Relaxed point defects in LuRu2Si2 (I4/mmm)

Each is one defect in a periodic cell, named by the atoms that it adds and removes. Nearby atoms may have rearranged, and its site needn't be the most stable one. Unless it was free, the lattice is the bulk crystal's, which may come from another functional.

One Lu vacancy (Lu9Ru20Si20), relaxed in r2SCAN:
49
Lattice="-8.279 4.1395 0 -4.1395 -8.279 0 4.1395 0 9.4042" pbc="T T T"
Lu -4.149 -4.153 0.001
Lu -8.286 -4.134 0.001
Lu -8.27 0.014 -0.001
Si -6.203 -6.216 1.226
Si -10.356 -2.077 1.223
Si -6.21 -2.07 1.23
Si -2.063 -2.064 1.23
Si -6.215 2.077 1.224
Ru -6.213 -4.141 2.345
Ru -2.07 -4.14 2.342
Ru -8.282 -2.06 2.345
Ru -4.138 -2.076 2.35
Ru -6.203 0.002 2.345
Ru -4.14 2.068 2.342
Ru -4.14 -6.225 2.358
Ru -10.366 -4.139 2.358
Ru 0.002 -2.055 2.361
Ru -2.054 -0.002 2.361
Si -4.142 -4.156 3.469
Si -8.294 -4.137 3.456
Si -8.278 0.015 3.47
Si -4.124 -0.001 3.469
Si 0 -0.001 3.489
Lu -2.076 -6.211 4.701
Lu -6.209 -2.068 4.698
Lu -2.07 -2.072 4.707
Lu -6.203 2.071 4.704
Lu -2.07 2.07 4.702
Si -0.001 -4.154 5.934
Si -8.279 -4.139 5.915
Si -4.155 -4.139 5.935
Si -4.137 0.016 5.935
Si 0.015 -0.003 5.948
Ru -6.225 -4.138 7.043
Ru -8.28 -2.084 7.043
Ru 2.087 -0.001 7.047
Ru -4.139 2.085 7.046
Ru -4.139 -6.208 7.062
Ru -2.076 -4.141 7.06
Ru -4.141 -2.063 7.055
Ru 0.003 -2.079 7.059
Ru -6.209 0.001 7.062
Ru -2.065 0.002 7.059
Si -2.064 -6.216 8.18
Si -6.216 -2.075 8.175
Si -2.069 -2.07 8.175
Si 2.077 -2.063 8.181
Si -2.076 2.077 8.178
Lu 0.007 -0.006 9.403

One Ru vacancy (Lu10Ru19Si20), relaxed in r2SCAN:
49
Lattice="-8.279 4.1395 0 -4.1395 -8.279 0 4.1395 0 9.4042" pbc="T T T"
Lu -4.135 -4.126 0.014
Lu 0.002 -0.006 0.025
Si -6.215 -2.059 1.216
Si -2.067 -2.069 1.212
Si -6.191 2.055 1.223
Si -6.133 -6.208 1.317
Si -10.424 -2.071 1.314
Ru -8.297 -2.066 2.347
Ru -10.334 -4.151 2.353
Ru -6.215 -4.129 2.356
Ru -2.057 -4.13 2.356
Ru -4.141 -2.094 2.357
Ru 0.008 -2.048 2.356
Ru -6.207 -0.003 2.352
Ru -2.077 -0.009 2.359
Ru -4.113 2.066 2.364
Si -4.135 -4.218 3.401
Si 0.005 0.077 3.394
Si -8.275 -4.135 3.5
Si -8.264 0.008 3.486
Si -4.152 -0.014 3.491
Lu -6.203 -6.206 4.697
Lu -2.055 -6.208 4.69
Lu -6.211 -2.066 4.724
Lu -2.075 -2.072 4.72
Lu -6.207 2.063 4.718
Si -4.138 -4.158 5.912
Si -8.274 -4.132 5.947
Si 0.002 -4.145 5.941
Si -4.147 -0.007 5.946
Si 0.011 0.026 5.897
Ru 0.002 -2.055 7.03
Ru -2.062 0.004 7.035
Ru -4.122 -6.209 7.064
Ru 0.003 -6.208 7.078
Ru -6.203 -4.141 7.065
Ru -2.069 -4.147 7.058
Ru -4.15 -2.085 7.059
Ru -6.214 -0.006 7.075
Ru 2.072 0.013 7.059
Ru -4.136 2.069 7.058
Si -2.054 -6.207 8.22
Si -6.22 -2.076 8.217
Si -2.066 -2.067 8.158
Si 2.065 -2.062 8.168
Si -2.06 2.064 8.174
Lu -4.135 -4.146 9.4
Lu -4.132 -0.008 9.387
Lu -0.003 0.003 9.394

One Si vacancy (Lu10Ru20Si19), relaxed in r2SCAN:
49
Lattice="-8.279 4.1395 0 -4.1395 -8.279 0 4.1395 0 9.4042" pbc="T T T"
Lu -4.15 -4.165 0.012
Lu -8.332 -4.141 0.033
Lu -8.266 0.033 0.04
Lu -4.091 -0.001 0.024
Si -6.238 -6.202 1.183
Si -6.199 -2.056 1.221
Si -2.096 -2.074 1.191
Si -10.401 -2.088 1.289
Si -6.231 2.067 1.274
Ru -6.212 -4.131 2.333
Ru -4.232 -6.265 2.386
Ru -10.44 -4.156 2.399
Ru -2.079 -4.139 2.358
Ru -8.286 -2.065 2.351
Ru -4.114 -2.064 2.358
Ru -0.071 -2.029 2.357
Ru -6.166 -0.003 2.381
Ru -4.118 2.055 2.358
Ru -1.698 0.006 2.459
Si -8.306 -4.137 3.45
Si -4.152 -4.149 3.477
Si -8.27 0.012 3.46
Si -4.012 -0.006 3.458
Lu -6.234 -6.165 4.734
Lu -2.077 -6.19 4.671
Lu -6.202 -2.067 4.718
Lu -2.095 -2.106 4.732
Lu -6.206 2.041 4.681
Si -0.02 0.005 5.827
Si -8.273 -4.139 5.921
Si -4.153 -4.123 5.947
Si -0.004 -4.148 5.925
Si -4.136 -0.005 5.931
Ru -4.15 -6.224 7.01
Ru -0.009 -2.051 6.993
Ru -2.056 0.004 7.026
Ru 2.048 -0.001 6.983
Ru -0.004 -6.212 7.051
Ru -6.219 -4.136 7.073
Ru -2.076 -4.138 7.057
Ru -4.145 -2.063 7.084
Ru -6.211 -0.001 7.053
Ru -4.142 2.071 7.054
Si -2.089 -6.228 8.142
Si 2.048 -2.054 8.141
Si -6.223 -2.062 8.204
Si -2.054 -2.056 8.171
Si -2.064 2.056 8.182
Lu -8.28 -4.146 9.364
